Relaxed structures: I-42m Cu2WS4(001) on Cmc21 Bi2SiO5(100)

1 cell of Cu2WS4(001) on 1 of Bi2SiO5(100), with [100] along [001]; the film is strained by +1.3% and −1.6% in the plane and +0.5% along its normal. The learned potential PET-MAD placed the film on the substrate, for up to three pairs of terminations. DFT then relaxed up to 6 Å on each side of the interface, with the rest of the substrate held and the rest of the film rigid, and the same atoms of each slab alone.

The interface (12 Bi, 8 Cu, 30 O, 16 S, 6 Si and 4 W atoms), relaxed in r2SCAN+rVV10:
76
Lattice="5.3101 0 0 0 5.467 0 0 0 56" pbc="T T F"
O 4.332 0.545 6.832
O 1.677 4.925 6.833
Bi 2.576 0.997 7.821
Bi 5.229 4.471 7.82
O 0.497 0.622 9.257
O 3.154 4.851 9.259
O 4.14 2.574 10.163
O 1.484 2.9 10.163
Si 0.269 1.761 10.375
Si 2.924 3.71 10.375
O 0.339 1.185 11.881
O 2.995 4.289 11.879
Bi 2.676 1.211 12.894
Bi 0.021 4.256 12.894
O 4.106 0.052 14.177
O 1.451 2.681 14.188
O 4.106 2.786 14.188
O 1.451 5.415 14.177
Bi 0.021 1.523 15.471
Bi 2.676 3.944 15.471
O 3.047 1.783 16.577
O 0.392 3.684 16.577
O 1.522 0.13 17.966
Si 2.939 0.979 17.966
Si 0.284 4.488 17.966
O 4.177 5.337 17.966
O 3.047 1.783 19.355
O 0.392 3.684 19.355
Bi 0.021 1.523 20.461
Bi 2.676 3.944 20.461
O 1.451 2.681 21.744
O 4.106 2.786 21.744
O 4.106 0.052 21.756
O 1.451 5.415 21.756
Bi 2.676 1.211 23.038
Bi 0.021 4.256 23.038
O 0.321 1.209 24.035
O 2.97 4.255 24.027
Si 2.918 3.714 25.546
Si 0.265 1.759 25.551
O 4.142 2.583 25.78
O 1.486 2.893 25.787
O 0.511 0.596 26.641
O 3.17 4.888 26.624
Bi 2.534 0.999 28.124
Bi 5.186 4.445 28.076
O 4.364 0.596 29.032
O 1.707 4.807 29.001
S 1.726 1.353 31.283
S 4.308 3.942 31.277
Cu 3.023 5.382 32.536
W 3.025 2.647 32.562
Cu 0.368 2.656 32.579
S 4.291 1.336 33.851
S 1.762 3.96 33.852
S 1.644 1.214 36.347
S 4.405 4.082 36.344
Cu 0.369 2.648 37.635
W 0.367 5.381 37.637
Cu 3.022 5.378 37.639
S 4.406 1.216 38.928
S 1.636 4.077 38.931
S 1.75 1.348 41.421
S 4.299 3.948 41.424
Cu 0.367 2.645 42.715
W 3.022 2.648 42.714
Cu 3.024 5.382 42.712
S 4.291 1.344 44.008
S 1.751 3.949 44.005
S 1.636 1.209 46.546
S 4.405 4.079 46.552
Cu 0.373 2.646 47.833
Cu 3.021 5.383 47.838
W 0.367 5.378 47.85
S 4.404 1.214 49.138
S 1.641 4.075 49.141

The strained slab of I-42m Cu2WS4(001) alone (8 Cu, 16 S and 4 W atoms), relaxed in r2SCAN+rVV10:
28
Lattice="5.3101 0 0 0 5.467 0 0 0 32" pbc="T T F"
S 1.746 1.343 7.035
S 4.296 3.949 7.034
Cu 0.366 2.643 8.336
W 3.022 2.647 8.324
Cu 3.021 5.381 8.338
S 4.291 1.346 9.624
S 1.748 3.944 9.624
S 1.642 1.214 12.171
S 4.403 4.081 12.169
Cu 0.367 2.648 13.459
W 0.365 5.381 13.461
Cu 3.019 5.378 13.463
S 4.404 1.215 14.752
S 1.634 4.077 14.755
S 1.748 1.347 17.245
S 4.297 3.947 17.248
Cu 0.364 2.644 18.54
W 3.02 2.647 18.538
Cu 3.022 5.381 18.536
S 4.289 1.343 19.832
S 1.749 3.949 19.829
S 1.634 1.208 22.37
S 4.402 4.078 22.377
Cu 0.371 2.646 23.658
W 0.365 5.377 23.675
Cu 3.019 5.382 23.662
S 4.402 1.213 24.962
S 1.639 4.074 24.966
